Relaxed structures from a DFT study of a vacancy of Ga in GaN (P63mc)

They can include metastable forms and reference structures, such as a clean host or a free molecule. Learned potentials proposed many of the starting structures, and made any amorphous part.

A periodic cell (Ga77N78, net moment 1 μB), relaxed in HSE06:
155
Lattice="11.1438 -2.7574 5.1846 -1.592 -8.2721 10.3692 6.3679 -5.5148 -10.3692" pbc="T T T"
N 7.96 -6.438 -8.412
Ga 6.37 -7.355 -7.777
N 9.554 -7.351 -5.82
N 12.734 -7.353 -5.818
N 6.377 -7.347 -5.82
N 4.78 -4.6 -5.825
Ga 9.563 -9.185 -5.18
Ga 4.779 -6.437 -5.183
Ga 7.966 -6.426 -5.183
Ga 11.146 -6.434 -5.183
Ga 6.413 -9.178 -5.149
N 6.375 -9.187 -3.218
N 9.553 -9.191 -3.226
N 12.736 -9.193 -3.227
N 15.919 -9.198 -3.226
N 4.778 -6.433 -3.229
N 7.961 -6.433 -3.228
N 11.144 -6.435 -3.228
N 3.188 -3.677 -3.23
N 6.371 -3.675 -3.23
Ga 4.777 -10.154 -2.619
Ga 7.959 -10.111 -2.578
Ga 11.144 -10.11 -2.589
Ga 14.328 -10.112 -2.591
Ga 6.367 -7.353 -2.586
Ga 9.551 -7.353 -2.59
Ga 12.737 -7.354 -2.592
Ga 15.923 -7.354 -2.599
Ga 4.779 -4.596 -2.591
Ga 7.962 -4.596 -2.592
N 6.378 -12.874 -0.634
N 4.775 -10.098 -0.633
N 7.96 -10.11 -0.628
N 11.142 -10.108 -0.634
N 14.322 -10.103 -0.635
N 3.186 -7.35 -0.637
N 6.368 -7.352 -0.634
N 9.551 -7.355 -0.635
N 12.736 -7.352 -0.636
N 4.779 -4.595 -0.637
N 7.957 -4.605 -0.637
N 11.144 -4.603 -0.639
N 3.183 -1.842 -0.635
Ga 7.953 -11.953 0
Ga 4.775 -11.949 -0.031
Ga 11.134 -11.943 0.005
Ga 14.286 -11.935 0.035
Ga 3.189 -9.192 0
Ga 6.36 -9.195 0
Ga 9.549 -9.192 0.004
Ga 12.731 -9.186 0.004
Ga 4.776 -6.433 0.001
Ga 7.956 -6.442 0.004
Ga 11.143 -6.444 0.004
Ga 14.335 -6.444 0.001
Ga 3.187 -3.676 0.001
Ga 6.369 -3.676 0.002
Ga 9.561 -3.722 0.033
Ga 1.592 -0.914 -0.001
N 4.774 -11.95 1.943
N 1.595 -6.429 1.943
N 9.551 -14.708 1.957
N 7.961 -11.949 1.957
N 11.145 -11.948 1.958
N 14.323 -11.945 1.965
N 3.179 -9.188 1.958
N 6.367 -9.191 1.958
N 9.552 -9.191 1.959
N 12.737 -9.19 1.958
N 4.774 -6.432 1.955
N 7.96 -6.433 1.958
N 11.144 -6.434 1.957
N 3.185 -3.677 1.957
N 6.368 -3.676 1.956
N 9.552 -3.683 1.964
Ga 6.363 -12.867 2.582
Ga 9.551 -12.869 2.589
Ga 12.739 -12.869 2.604
Ga 4.772 -10.115 2.583
Ga 7.958 -10.111 2.588
Ga 11.146 -10.11 2.592
Ga 14.332 -10.111 2.596
Ga 3.184 -7.352 2.593
Ga 6.366 -7.353 2.588
Ga 9.552 -7.351 2.592
Ga 12.739 -7.351 2.59
Ga 1.595 -4.595 2.591
Ga 4.778 -4.595 2.594
Ga 7.96 -4.592 2.597
Ga 11.144 -4.592 2.603
Ga 3.183 -1.837 2.594
Ga 6.369 -1.839 2.599
N 14.317 -15.632 4.549
N 6.367 -12.866 4.541
N 9.553 -12.87 4.542
N 1.596 -10.121 4.548
N 4.772 -10.112 4.541
N 7.96 -10.11 4.547
N 11.146 -10.11 4.549
N 3.195 -7.35 4.549
N 6.369 -7.352 4.541
N 9.554 -7.352 4.549
N 12.74 -7.351 4.543
N 1.602 -4.591 4.547
N 4.78 -4.594 4.549
N 7.959 -4.596 4.548
N 12.737 -12.868 4.553
N 11.144 -4.595 4.552
Ga 12.741 -14.711 5.184
Ga 7.96 -11.955 5.17
Ga 11.145 -11.956 5.176
Ga 4.776 -11.949 5.182
Ga 3.183 -9.192 5.184
Ga 6.36 -9.189 5.17
Ga 9.552 -9.191 5.167
Ga 12.742 -9.188 5.175
Ga 1.627 -6.403 5.221
Ga 4.785 -6.431 5.188
Ga 7.957 -6.431 5.175
Ga 11.151 -6.43 5.177
Ga 6.371 -3.675 5.188
Ga 9.551 -3.671 5.185
N 12.734 -14.707 7.142
N 7.962 -11.956 7.123
N 11.14 -11.955 7.128
N 3.184 -9.191 7.139
N 6.362 -9.186 7.123
N 9.551 -9.193 7.143
N 4.777 -6.434 7.142
N 7.954 -6.435 7.128
N 11.151 -6.435 7.129
N 1.599 -6.431 7.152
Ga 7.956 -10.112 7.723
Ga 11.145 -10.111 7.73
Ga 9.553 -7.353 7.73
Ga -0.038 -7.331 7.75
Ga 9.552 -12.87 7.773
Ga 12.735 -12.87 7.776
Ga 1.593 -10.109 7.782
Ga 4.775 -10.109 7.775
Ga 3.182 -7.354 7.783
Ga 6.367 -7.353 7.774
N 7.74 -10.236 9.643
N 11.357 -10.233 9.651
N 4.766 -10.109 9.731
N 3.185 -7.353 9.736
N 6.361 -7.348 9.731
N 9.553 -7.109 9.651
Ga 11.136 -11.994 10.403
Ga 3.174 -9.191 10.373
Ga 6.331 -9.16 10.403
N 11.146 -11.956 12.334
N 6.361 -9.189 12.334
N 9.554 -9.19 12.376
Ga 7.999 -10.087 12.933

A periodic cell (Ga77N78, charge -1, net moment 2 μB), relaxed in HSE06:
155
Lattice="11.1438 -2.7574 5.1846 -1.592 -8.2721 10.3692 6.3679 -5.5148 -10.3692" pbc="T T T"
N 7.961 -6.441 -8.406
Ga 6.359 -7.343 -7.778
N 6.364 -7.353 -5.822
N 9.545 -7.358 -5.82
N 12.712 -7.347 -5.82
N 4.761 -4.605 -5.819
Ga 6.37 -9.188 -5.195
Ga 4.772 -6.428 -5.19
Ga 7.958 -6.434 -5.183
Ga 11.14 -6.438 -5.183
N 6.372 -9.195 -3.242
N 9.551 -9.194 -3.228
N 12.734 -9.192 -3.233
N 15.918 -9.195 -3.233
N 4.774 -6.442 -3.227
N 7.957 -6.441 -3.225
N 11.139 -6.437 -3.227
N 3.18 -3.678 -3.228
N 6.364 -3.679 -3.246
Ga 4.771 -10.127 -2.639
Ga 7.958 -10.112 -2.596
Ga 11.148 -10.109 -2.595
Ga 14.335 -10.101 -2.602
Ga 6.366 -7.359 -2.592
Ga 9.551 -7.353 -2.591
Ga 12.746 -7.351 -2.6
Ga 15.965 -7.327 -2.642
Ga 4.778 -4.597 -2.603
Ga 7.953 -4.595 -2.605
N 6.586 -12.991 -0.725
N 4.781 -9.862 -0.725
N 7.97 -10.106 -0.637
N 11.146 -10.11 -0.638
N 14.325 -10.112 -0.642
N 9.552 -7.351 -0.635
N 12.732 -7.354 -0.639
N 3.176 -7.349 -0.635
N 6.376 -7.348 -0.635
N 4.779 -4.601 -0.642
N 7.958 -4.593 -0.648
N 11.144 -4.598 -0.645
N 3.184 -1.849 -0.635
Ga 7.99 -11.921 0.037
Ga 11.153 -11.948 0.003
Ga 14.324 -11.947 -0.012
Ga 6.409 -9.181 0.037
Ga 9.563 -9.186 0.005
Ga 12.74 -9.19 -0.003
Ga 4.775 -6.439 0
Ga 7.965 -6.423 0.003
Ga 11.147 -6.433 -0.001
Ga 14.333 -6.441 -0.005
Ga 3.187 -3.686 -0.001
Ga 6.368 -3.676 0
Ga 9.551 -3.678 -0.005
Ga 1.569 -0.959 0.028
N 14.321 -11.95 1.939
N 9.555 -3.686 1.932
N 9.551 -14.708 1.954
N 7.972 -11.946 1.968
N 11.145 -11.948 1.956
N 3.181 -9.188 1.963
N 6.378 -9.183 1.969
N 9.553 -9.192 1.958
N 12.736 -9.194 1.955
N 1.592 -6.433 1.956
N 4.777 -6.433 1.955
N 7.961 -6.431 1.955
N 11.144 -6.438 1.954
N 3.187 -3.679 1.954
N 6.371 -3.675 1.953
N 4.796 -11.937 2.074
Ga 9.554 -12.872 2.599
Ga 12.737 -12.877 2.591
Ga 6.336 -12.847 2.578
Ga 4.779 -10.149 2.578
Ga 7.959 -10.112 2.607
Ga 11.145 -10.113 2.595
Ga 14.327 -10.118 2.593
Ga 3.187 -7.356 2.594
Ga 9.55 -7.351 2.594
Ga 12.735 -7.354 2.593
Ga 6.37 -7.35 2.6
Ga 1.593 -4.593 2.588
Ga 4.782 -4.594 2.594
Ga 7.97 -4.587 2.604
Ga 11.136 -4.593 2.59
Ga 3.183 -1.836 2.596
Ga 6.377 -1.834 2.602
N 14.227 -15.683 4.49
N 12.727 -12.869 4.543
N 1.592 -10.112 4.547
N 11.141 -10.114 4.549
N 9.55 -7.36 4.548
N 12.732 -7.354 4.548
N 3.182 -7.349 4.547
N 1.593 -4.594 4.541
N 4.776 -4.597 4.547
N 11.138 -4.605 4.542
N 6.385 -12.881 4.565
N 9.551 -12.869 4.551
N 4.773 -10.089 4.566
N 7.959 -10.112 4.557
N 6.366 -7.355 4.552
N 7.955 -4.619 4.55
Ga 4.773 -11.951 5.139
Ga 12.781 -14.73 5.174
Ga 7.957 -11.956 5.188
Ga 11.142 -11.958 5.185
Ga 14.284 -11.952 5.212
Ga 3.184 -9.191 5.186
Ga 6.36 -9.192 5.188
Ga 9.55 -9.195 5.186
Ga 12.729 -9.189 5.186
Ga 1.593 -6.431 5.175
Ga 4.776 -6.433 5.184
Ga 7.958 -6.434 5.186
Ga 11.135 -6.433 5.184
Ga 3.187 -3.677 5.183
Ga 6.38 -3.67 5.175
Ga 9.556 -3.624 5.173
N 12.731 -14.706 7.137
N 11.144 -11.95 7.14
N 7.961 -11.949 7.143
N 3.175 -9.188 7.145
N 6.367 -9.191 7.144
N 9.552 -9.192 7.14
N 1.592 -6.43 7.127
N 4.772 -6.434 7.139
N 7.958 -6.437 7.142
N 11.143 -6.434 7.139
Ga -0.017 -7.351 7.731
Ga 9.552 -12.871 7.773
Ga 12.74 -12.881 7.776
Ga 1.584 -10.111 7.778
Ga 4.77 -10.117 7.766
Ga 7.958 -10.112 7.774
Ga 11.145 -10.114 7.774
Ga 3.179 -7.352 7.778
Ga 6.366 -7.353 7.773
Ga 9.551 -7.352 7.774
N 4.771 -10.113 9.723
N 7.957 -10.111 9.723
N 11.143 -10.112 9.729
N 3.194 -7.351 9.734
N 6.367 -7.353 9.723
N 9.552 -7.354 9.729
Ga 11.144 -11.957 10.358
Ga 3.182 -9.194 10.37
Ga 6.363 -9.193 10.364
Ga 9.545 -9.195 10.359
N 11.139 -11.956 12.309
N 6.361 -9.185 12.301
N 9.544 -9.197 12.312
Ga 7.946 -10.118 13.004

A periodic cell (Ga77N78, charge -2, net moment 1 μB), relaxed in HSE06:
155
Lattice="11.1438 -2.7574 5.1846 -1.592 -8.2721 10.3692 6.3679 -5.5148 -10.3692" pbc="T T T"
N 7.962 -6.435 -8.415
Ga 6.36 -7.35 -7.778
N 9.553 -7.35 -5.823
N 12.731 -7.359 -5.828
N 6.379 -7.34 -5.824
N 4.804 -4.564 -5.815
Ga 9.56 -9.189 -5.182
Ga 6.388 -9.149 -5.154
Ga 4.742 -6.446 -5.191
Ga 7.96 -6.426 -5.183
Ga 11.148 -6.434 -5.185
N 12.726 -9.193 -3.252
N 15.931 -9.193 -3.251
N 6.378 -9.19 -3.219
N 9.552 -9.191 -3.23
N 4.784 -6.426 -3.227
N 7.961 -6.433 -3.228
N 11.145 -6.435 -3.23
N 3.185 -3.675 -3.234
N 6.372 -3.67 -3.228
Ga 4.748 -10.097 -2.599
Ga 7.962 -10.112 -2.588
Ga 11.153 -10.117 -2.59
Ga 6.357 -7.35 -2.59
Ga 9.553 -7.355 -2.591
Ga 12.737 -7.372 -2.577
Ga 15.917 -7.369 -2.576
Ga 4.777 -4.601 -2.599
Ga 7.957 -4.593 -2.594
Ga 14.327 -10.109 -2.54
N 14.346 -9.951 -0.696
N 6.361 -12.874 -0.636
N 4.802 -10.129 -0.61
N 7.964 -10.109 -0.634
N 11.143 -10.11 -0.642
N 6.365 -7.356 -0.633
N 9.547 -7.355 -0.637
N 3.179 -7.334 -0.624
N 12.715 -7.333 -0.631
N 4.769 -4.604 -0.639
N 7.956 -4.605 -0.638
N 11.135 -4.592 -0.635
N 3.183 -1.84 -0.639
Ga 4.772 -11.953 0.007
Ga 7.956 -11.951 0
Ga 11.199 -11.967 -0.015
Ga 6.37 -9.198 0.003
Ga 9.569 -9.202 -0.003
Ga 12.78 -9.233 -0.014
Ga 4.763 -6.44 -0.005
Ga 7.957 -6.441 -0.003
Ga 11.141 -6.435 0
Ga 14.328 -6.45 -0.012
Ga 3.183 -3.678 -0.007
Ga 6.358 -3.686 -0.002
Ga 9.541 -3.676 -0.001
Ga 1.594 -0.921 -0.001
N 3.18 -9.194 1.932
N 9.55 -14.708 1.951
N 4.774 -11.955 1.962
N 7.955 -11.95 1.957
N 11.139 -11.951 1.954
N 6.372 -9.19 1.959
N 9.554 -9.192 1.954
N 12.735 -9.189 1.954
N 1.582 -6.43 1.958
N 4.774 -6.436 1.955
N 7.96 -6.436 1.951
N 11.141 -6.432 1.956
N 3.179 -3.677 1.951
N 6.363 -3.684 1.953
N 9.55 -3.678 1.953
N 14.343 -11.961 2.129
Ga 14.331 -10.156 2.549
Ga 6.366 -12.867 2.595
Ga 9.562 -12.865 2.583
Ga 12.774 -12.852 2.551
Ga 4.769 -10.11 2.578
Ga 7.964 -10.112 2.587
Ga 11.159 -10.12 2.58
Ga 3.177 -7.362 2.576
Ga 6.366 -7.353 2.589
Ga 9.553 -7.356 2.588
Ga 12.739 -7.365 2.58
Ga 1.583 -4.592 2.593
Ga 4.771 -4.598 2.587
Ga 7.958 -4.596 2.588
Ga 11.144 -4.594 2.587
Ga 3.186 -1.837 2.59
Ga 6.372 -1.836 2.585
N 14.323 -15.626 4.547
N 6.374 -12.86 4.55
N 9.548 -12.869 4.545
N 1.595 -10.111 4.542
N 4.781 -10.095 4.536
N 7.962 -10.11 4.539
N 11.144 -10.112 4.544
N 3.178 -7.353 4.535
N 9.549 -7.351 4.542
N 6.367 -7.347 4.536
N 12.732 -7.35 4.541
N 1.599 -4.59 4.549
N 4.773 -4.596 4.535
N 7.96 -4.594 4.536
N 11.145 -4.593 4.538
N 12.712 -12.886 4.562
Ga 14.324 -11.953 5.121
Ga 12.729 -14.707 5.188
Ga 11.147 -11.955 5.181
Ga 4.781 -11.932 5.186
Ga 7.964 -11.946 5.184
Ga 3.185 -9.19 5.182
Ga 6.371 -9.185 5.18
Ga 9.555 -9.195 5.173
Ga 12.738 -9.192 5.179
Ga 1.588 -6.433 5.185
Ga 4.771 -6.434 5.18
Ga 7.953 -6.428 5.187
Ga 11.145 -6.43 5.172
Ga 6.366 -3.679 5.183
Ga 9.551 -3.675 5.184
N 12.734 -14.718 7.146
N 7.961 -11.951 7.139
N 11.139 -11.948 7.144
N 3.188 -9.189 7.137
N 6.373 -9.199 7.115
N 9.547 -9.194 7.124
N 1.592 -6.435 7.138
N 4.768 -6.427 7.115
N 7.951 -6.429 7.125
N 11.143 -6.429 7.123
Ga 9.525 -7.338 7.731
Ga 9.552 -12.871 7.779
Ga 12.74 -12.873 7.765
Ga 1.599 -10.113 7.774
Ga 4.788 -10.1 7.789
Ga 7.952 -10.104 7.774
Ga 11.135 -10.108 7.778
Ga 0.001 -7.354 7.78
Ga 6.365 -7.351 7.826
Ga 3.197 -7.347 7.789
N 9.778 -7.483 9.64
N 4.761 -10.147 9.735
N 7.951 -10.122 9.727
N 11.143 -10.12 9.734
N 6.238 -7.444 9.671
N 3.155 -7.347 9.736
Ga 11.147 -11.96 10.365
Ga 3.196 -9.184 10.358
Ga 6.36 -9.152 10.36
Ga 9.524 -9.231 10.397
N 11.148 -11.952 12.321
N 6.362 -9.205 12.323
N 9.554 -9.204 12.333
Ga 7.949 -10.103 12.963

A periodic cell (Ga77N78, charge -3), relaxed in HSE06:
155
Lattice="11.1438 -2.7574 5.1846 -1.592 -8.2721 10.3692 6.3679 -5.5148 -10.3692" pbc="T T T"
N 7.964 -6.434 -8.415
Ga 6.36 -7.359 -7.773
N 12.731 -7.36 -5.827
N 6.382 -7.349 -5.824
N 9.559 -7.349 -5.822
N 4.808 -4.569 -5.812
Ga 6.33 -9.209 -5.195
Ga 4.746 -6.465 -5.194
Ga 7.953 -6.439 -5.185
Ga 11.148 -6.433 -5.183
N 12.728 -9.194 -3.251
N 15.932 -9.194 -3.251
N 6.378 -9.192 -3.226
N 9.556 -9.189 -3.226
N 4.782 -6.427 -3.226
N 7.961 -6.433 -3.227
N 11.146 -6.435 -3.229
N 3.185 -3.678 -3.232
N 6.372 -3.668 -3.227
Ga 4.744 -10.095 -2.63
Ga 7.955 -10.11 -2.6
Ga 11.153 -10.117 -2.59
Ga 6.356 -7.362 -2.601
Ga 9.552 -7.355 -2.593
Ga 12.738 -7.375 -2.574
Ga 15.916 -7.375 -2.573
Ga 4.778 -4.603 -2.6
Ga 7.958 -4.594 -2.593
Ga 14.329 -10.125 -2.535
N 14.33 -9.914 -0.701
N 6.355 -12.876 -0.639
N 4.8 -10.13 -0.617
N 7.96 -10.109 -0.638
N 11.135 -10.106 -0.641
N 6.363 -7.354 -0.636
N 9.543 -7.353 -0.637
N 3.175 -7.323 -0.616
N 12.707 -7.325 -0.628
N 4.77 -4.602 -0.638
N 7.958 -4.602 -0.637
N 11.134 -4.593 -0.634
N 3.184 -1.841 -0.638
Ga 4.769 -11.95 0.001
Ga 11.182 -11.965 -0.014
Ga 7.945 -11.95 -0.004
Ga 6.364 -9.198 -0.004
Ga 9.56 -9.201 -0.006
Ga 12.77 -9.224 -0.012
Ga 14.331 -6.458 -0.013
Ga 4.763 -6.438 -0.003
Ga 7.953 -6.438 -0.005
Ga 11.135 -6.429 0.001
Ga 3.181 -3.679 -0.003
Ga 6.36 -3.684 -0.002
Ga 1.592 -0.921 -0.002
N 3.179 -9.194 1.926
N 7.958 -6.435 1.949
N 9.55 -14.707 1.952
N 4.771 -11.956 1.96
N 7.95 -11.949 1.956
N 11.128 -11.948 1.956
N 6.369 -9.189 1.955
N 9.549 -9.191 1.952
N 12.727 -9.183 1.956
N 1.579 -6.428 1.962
N 4.774 -6.435 1.956
N 11.137 -6.43 1.956
N 3.181 -3.678 1.952
N 6.364 -3.684 1.954
N 9.549 -3.677 1.953
N 14.324 -11.951 2.182
Ga 6.362 -12.869 2.596
Ga 9.556 -12.864 2.585
Ga 12.761 -12.852 2.558
Ga 4.765 -10.109 2.575
Ga 7.96 -10.111 2.587
Ga 11.154 -10.118 2.583
Ga 14.325 -10.146 2.556
Ga 3.173 -7.361 2.577
Ga 6.366 -7.352 2.591
Ga 9.55 -7.355 2.59
Ga 12.736 -7.361 2.583
Ga 1.573 -4.589 2.61
Ga 4.771 -4.597 2.591
Ga 7.96 -4.595 2.59
Ga 11.143 -4.592 2.588
Ga 3.186 -1.839 2.591
Ga 6.374 -1.835 2.584
N 14.32 -15.626 4.544
N 9.546 -12.867 4.547
N 1.602 -10.124 4.543
N 4.783 -10.098 4.534
N 7.962 -10.111 4.536
N 11.142 -10.11 4.544
N 3.184 -7.357 4.535
N 9.55 -7.352 4.537
N 6.372 -7.348 4.537
N 12.73 -7.347 4.541
N 4.788 -4.596 4.536
N 7.965 -4.597 4.536
N 11.145 -4.593 4.536
N 6.375 -12.865 4.551
N 12.701 -12.889 4.569
N 1.637 -4.588 4.555
Ga 14.322 -11.952 5.103
Ga 12.728 -14.709 5.191
Ga 11.143 -11.95 5.189
Ga 4.782 -11.935 5.187
Ga 7.961 -11.946 5.187
Ga 3.186 -9.192 5.181
Ga 6.372 -9.185 5.182
Ga 9.553 -9.191 5.185
Ga 12.733 -9.187 5.188
Ga 1.581 -6.429 5.173
Ga 4.773 -6.435 5.18
Ga 7.961 -6.432 5.202
Ga 11.14 -6.431 5.184
Ga 3.198 -3.678 5.189
Ga 6.373 -3.681 5.186
Ga 9.553 -3.675 5.185
N 12.734 -14.721 7.149
N 7.96 -11.952 7.14
N 11.139 -11.947 7.147
N 3.189 -9.19 7.138
N 6.373 -9.199 7.115
N 9.545 -9.2 7.118
N 1.593 -6.437 7.135
N 4.769 -6.426 7.114
N 7.96 -6.434 7.127
N 11.148 -6.425 7.117
Ga 9.552 -12.868 7.782
Ga 12.739 -12.872 7.766
Ga 1.6 -10.113 7.775
Ga 4.792 -10.096 7.792
Ga 7.959 -10.099 7.779
Ga 11.126 -10.1 7.796
Ga -0.005 -7.35 7.768
Ga 3.196 -7.344 7.787
Ga 6.378 -7.345 7.83
Ga 9.54 -7.347 7.833
N 11.158 -10.151 9.741
N 4.762 -10.147 9.738
N 7.957 -10.118 9.727
N 9.726 -7.453 9.667
N 6.196 -7.449 9.665
N 3.14 -7.347 9.735
Ga 11.152 -11.963 10.365
Ga 7.955 -11.933 10.366
Ga 3.198 -9.182 10.357
Ga 9.545 -9.15 10.357
Ga 6.375 -9.145 10.356
N 11.149 -11.958 12.324
N 6.361 -9.203 12.324
N 9.554 -9.205 12.325
Ga 7.957 -10.096 12.953
